Relaxed surfaces of Fe3CuAl4 (P4/mmm)

Miller indices refer to the conventional cell with roughly a = 2.8 Å, c = 12.9 Å. A slab's termination, or an adsorbate's site, needn't be the most stable one. Unless it was free, the lattice is the bulk crystal's, which may come from another functional.

A (001) slab with H added as an adsorbate (Al16Cu4Fe12H), relaxed in RPBE with the first 20 atoms held:
33
Lattice="3.9703 3.9703 0 -3.9703 3.9703 0 0 0 25.6622" pbc="T T F"
Cu 0 0 5.87
Cu -1.985 1.985 5.87
Cu 1.985 1.985 5.87
Cu 0 3.97 5.87
Al 0 1.985 7.524
Al -1.985 3.97 7.524
Al 1.985 3.97 7.524
Al 0 5.955 7.524
Fe 0 0 9.15
Fe -1.985 1.985 9.15
Fe 1.985 1.985 9.15
Fe 0 3.97 9.15
Al 0 1.985 10.802
Al -1.985 3.97 10.802
Al 1.985 3.97 10.802
Al 0 5.955 10.802
Fe 0 0 12.45
Fe -1.985 1.985 12.45
Fe 1.985 1.985 12.45
Fe 0 3.97 12.45
Al 0 1.985 14.101
Al -1.985 3.97 14.105
Al 1.985 3.97 14.105
Al 0 5.956 14.124
Fe 0 0.032 15.636
Fe -1.953 1.985 15.636
Fe 1.953 1.985 15.636
Fe 0 3.938 15.635
Al -1.985 3.97 16.927
Al 1.985 3.97 16.927
Al 0 5.955 16.901
Al 0 1.986 17.223
H 0 1.983 18.856
